Relaxed crystal structures

IrAsS (P213), relaxed in r2SCAN:
{"group": "P2_13", "cell": {"a": 5.811}, "sites": [["Ir", "4a", 0.9968, 0.9968, 0.9968], ["As", "4a", 0.6169, 0.6169, 0.6169], ["S", "4a", 0.3872, 0.3872, 0.3872]]}
